Relaxed structures: P63/mmc SrCuAs(11-20) on P63/mmc BN(0001)

1 cell of SrCuAs(11-20) on 12 of BN(0001), with [1-100] along [1-210]; the film is strained by +2.2% and +1.8% in the plane and −0.8% along its normal. The learned potential PET-MAD placed the film on the substrate, for up to three pairs of terminations. DFT then relaxed up to 6 Å on each side of the interface, with the rest of the substrate held and the rest of the film rigid, and the same atoms of each slab alone.

The interface (22 As, 72 B, 22 Cu, 72 N and 22 Sr atoms), relaxed in r2SCAN+rVV10:
210
Lattice="-3.7534 -6.5011 0 7.5069 -4.3341 0 0 0 56" pbc="T T F"
N 2.519 -10.113 7.572
B 1.268 -9.39 7.572
B 3.77 -9.39 7.572
N -1.235 -7.946 7.572
N 1.268 -7.946 7.572
N 3.77 -7.946 7.572
B -2.486 -7.223 7.572
B 0.017 -7.223 7.572
B 2.519 -7.223 7.572
B 5.021 -7.223 7.572
N -2.486 -5.779 7.572
N 0.017 -5.779 7.572
N 2.519 -5.779 7.572
N 5.021 -5.779 7.572
B -1.234 -5.056 7.572
B 1.268 -5.056 7.572
B 3.77 -5.056 7.572
B 6.272 -5.056 7.572
N -1.235 -3.612 7.572
N 1.268 -3.612 7.572
N 3.77 -3.612 7.572
B 0.017 -2.889 7.572
B 2.519 -2.889 7.572
N 0.017 -1.444 7.572
N 3.744 -9.4 10.895
B 1.242 -7.955 10.895
B 3.744 -7.955 10.895
N -0.01 -7.233 10.895
N 2.493 -7.233 10.895
N 4.995 -7.233 10.895
B -2.512 -5.788 10.895
B -0.01 -5.788 10.895
B 2.493 -5.788 10.895
B 4.995 -5.788 10.895
N -1.261 -5.066 10.895
N 1.241 -5.066 10.895
N 3.744 -5.066 10.895
N 6.246 -5.066 10.895
B -1.261 -3.621 10.895
B 1.242 -3.621 10.895
B 3.744 -3.621 10.895
B 6.246 -3.621 10.895
N -0.01 -2.899 10.895
N 2.493 -2.899 10.895
N 4.995 -2.899 10.895
B -0.01 -1.454 10.895
B 2.493 -1.454 10.895
N 1.241 -0.732 10.895
B 3.753 -9.39 14.264
N 1.251 -7.946 14.264
N 3.753 -7.946 14.264
B 0 -7.224 14.264
B 2.502 -7.223 14.264
B 5.005 -7.223 14.264
N -2.502 -5.779 14.264
N 0 -5.779 14.264
N 2.502 -5.779 14.264
N 5.005 -5.779 14.264
B -1.251 -5.056 14.264
B 1.251 -5.056 14.264
B 3.753 -5.056 14.264
B 6.256 -5.056 14.264
N -1.251 -3.612 14.264
N 1.251 -3.612 14.264
N 3.753 -3.612 14.264
N 6.256 -3.612 14.264
B 0 -2.889 14.264
B 2.502 -2.889 14.264
B 5.005 -2.889 14.264
N 0 -1.445 14.264
N 2.502 -1.445 14.264
B 1.251 -0.722 14.264
N 3.753 -9.39 17.499
B 1.251 -7.946 17.499
B 3.753 -7.946 17.499
N 0 -7.224 17.499
N 2.502 -7.223 17.499
N 5.005 -7.223 17.499
B -2.502 -5.779 17.499
B 0 -5.779 17.499
B 2.502 -5.779 17.499
B 5.005 -5.779 17.499
N -1.251 -5.056 17.499
N 1.251 -5.056 17.499
N 3.753 -5.056 17.499
N 6.256 -5.056 17.499
B -1.251 -3.612 17.499
B 1.251 -3.612 17.499
B 3.753 -3.612 17.499
B 6.256 -3.612 17.499
N 0 -2.889 17.499
N 2.502 -2.889 17.499
N 5.005 -2.889 17.499
B 0 -1.445 17.499
B 2.502 -1.445 17.499
N 1.251 -0.722 17.499
N 2.484 -10.087 20.764
B 1.232 -9.368 20.766
B 3.738 -9.37 20.766
N -1.27 -7.921 20.765
N 1.236 -7.923 20.764
N 3.736 -7.925 20.768
B -2.523 -7.202 20.765
B -0.016 -7.203 20.767
B 2.486 -7.2 20.768
B 4.986 -7.2 20.768
N -2.517 -5.757 20.766
N -0.017 -5.758 20.772
N 2.483 -5.754 20.77
N 4.984 -5.755 20.772
B -1.267 -5.033 20.768
B 1.232 -5.032 20.768
B 3.734 -5.03 20.768
B 6.235 -5.03 20.767
N -1.27 -3.588 20.77
N 1.23 -3.588 20.769
N 3.732 -3.586 20.766
B -0.02 -2.864 20.769
B 2.481 -2.864 20.767
N -0.022 -1.42 20.763
N 1.206 -9.344 24.039
N -2.544 -7.176 24.039
N 2.457 -7.172 24.02
N -0.05 -2.843 24.016
B 2.455 -10.063 24.068
N 3.708 -9.342 24.061
B -1.298 -7.9 24.072
B 1.206 -7.902 24.069
B 3.697 -7.903 24.083
N -0.046 -7.177 24.081
B -2.553 -5.736 24.079
B -0.049 -5.74 24.118
B 2.464 -5.737 24.098
B 4.965 -5.725 24.108
N -1.295 -5.009 24.114
N 3.711 -5.007 24.115
N 6.21 -5.008 24.072
B -1.292 -3.564 24.088
B 1.201 -3.556 24.097
B 3.709 -3.555 24.084
N 2.452 -2.845 24.069
B -0.042 -1.394 24.06
N 4.955 -7.177 24.183
N 1.208 -5.011 24.201
Sr 5.019 -7.237 27.396
Sr 1.268 -5.069 27.394
As 1.957 -8.191 27.46
As 0.568 -1.948 27.455
Cu -2.027 -6.441 27.732
Cu 4.556 -3.7 27.733
As 3.749 -5.102 29.47
As -1.219 -5.035 29.469
Sr 6.896 -3.985 29.518
Sr 3.142 -1.818 29.522
Cu 2.511 -7.242 29.566
Cu 0.019 -2.893 29.563
As 1.896 -8.312 31.641
Sr 5.019 -7.235 31.6
Cu -1.867 -6.158 31.598
Sr 1.266 -5.068 31.6
Cu 4.399 -3.977 31.597
As 0.636 -1.824 31.64
Cu 2.521 -7.233 33.704
As -1.234 -5.062 33.705
As 3.767 -5.07 33.701
Sr 6.897 -3.985 33.703
Cu 0.013 -2.907 33.703
Sr 3.143 -1.817 33.703
As 1.89 -8.321 35.805
Sr 5.02 -7.235 35.808
Cu -1.864 -6.158 35.808
Sr 1.266 -5.068 35.807
Cu 4.398 -3.982 35.808
As 0.642 -1.812 35.809
Cu 2.521 -7.233 37.913
As -1.234 -5.062 37.914
As 3.767 -5.07 37.91
Sr 6.897 -3.985 37.912
Cu 0.013 -2.907 37.912
Sr 3.143 -1.817 37.912
As 1.89 -8.321 40.014
Sr 5.02 -7.235 40.017
Cu -1.864 -6.158 40.017
Sr 1.266 -5.068 40.016
Cu 4.398 -3.982 40.017
As 0.642 -1.812 40.018
Cu 2.521 -7.233 42.122
As -1.234 -5.062 42.123
As 3.767 -5.07 42.119
Sr 6.897 -3.985 42.121
Cu 0.013 -2.907 42.121
Sr 3.143 -1.817 42.121
As 1.896 -8.312 44.192
Sr 5.02 -7.234 44.201
Cu -1.87 -6.168 44.216
Sr 1.267 -5.069 44.199
Cu 4.405 -3.971 44.218
As 0.64 -1.822 44.192
Sr 3.147 -10.484 46.3
Cu 2.508 -7.263 46.292
As 3.757 -5.092 46.34
As -1.221 -5.044 46.344
Cu 0.031 -2.88 46.289
Sr 3.144 -1.816 46.299
Cu -2.038 -6.461 48.075
Cu 4.577 -3.674 48.068
As 1.975 -8.17 48.428
Sr 5.021 -7.232 48.376
Sr 1.267 -5.066 48.374
As 0.564 -1.966 48.421

The strained slab of P63/mmc SrCuAs(11-20) alone (22 As, 22 Cu and 22 Sr atoms), relaxed in r2SCAN+rVV10:
66
Lattice="-3.7534 -6.5011 0 7.5069 -4.3341 0 0 0 34.56" pbc="T T F"
As 1.959 -8.152 6.794
Sr 5.006 -7.209 6.813
Sr 1.251 -5.043 6.813
As 0.545 -1.934 6.796
Cu -2.051 -6.432 7.11
Cu 4.556 -3.654 7.11
As 3.74 -5.067 8.848
As -1.236 -5.019 8.849
Sr 3.129 -10.46 8.887
Sr -0.625 -8.293 8.889
Cu 2.495 -7.225 8.921
Cu 0.009 -2.862 8.922
As 1.882 -8.284 11.006
Sr 5.004 -7.209 10.973
Cu -1.883 -6.138 10.971
Sr 1.251 -5.043 10.974
Cu 4.386 -3.948 10.969
As 0.62 -1.801 11.007
Sr 3.127 -10.461 13.072
Sr -0.627 -8.293 13.072
Cu 2.505 -7.208 13.073
As -1.25 -5.038 13.074
As 3.751 -5.045 13.07
Cu -0.004 -2.882 13.072
As 1.874 -8.296 15.174
Sr 5.004 -7.21 15.177
Cu -1.88 -6.133 15.177
Sr 1.25 -5.043 15.176
Cu 4.382 -3.958 15.177
As 0.626 -1.787 15.178
Sr 3.127 -10.461 17.281
Sr -0.627 -8.293 17.281
Cu 2.505 -7.208 17.282
As -1.25 -5.038 17.283
As 3.751 -5.045 17.279
Cu -0.004 -2.882 17.281
As 1.874 -8.296 19.383
Sr 5.004 -7.21 19.386
Cu -1.88 -6.133 19.386
Sr 1.25 -5.043 19.385
Cu 4.382 -3.958 19.386
As 0.626 -1.787 19.387
Sr 3.127 -10.461 21.49
Sr -0.627 -8.293 21.49
Cu 2.505 -7.208 21.49
As -1.25 -5.038 21.492
As 3.751 -5.045 21.488
Cu -0.004 -2.882 21.49
As 1.88 -8.287 23.561
Sr 5.004 -7.209 23.57
Cu -1.886 -6.143 23.585
Sr 1.251 -5.044 23.568
Cu 4.389 -3.946 23.587
As 0.623 -1.797 23.561
Sr 3.131 -10.459 25.669
Sr -0.625 -8.292 25.668
Cu 2.492 -7.238 25.661
As 3.741 -5.067 25.709
As -1.237 -5.019 25.713
Cu 0.015 -2.855 25.658
Cu -2.054 -6.436 27.444
Cu 4.561 -3.65 27.437
Sr 5.005 -7.207 27.745
Sr 1.251 -5.041 27.743
As 1.959 -8.145 27.797
As 0.547 -1.941 27.79
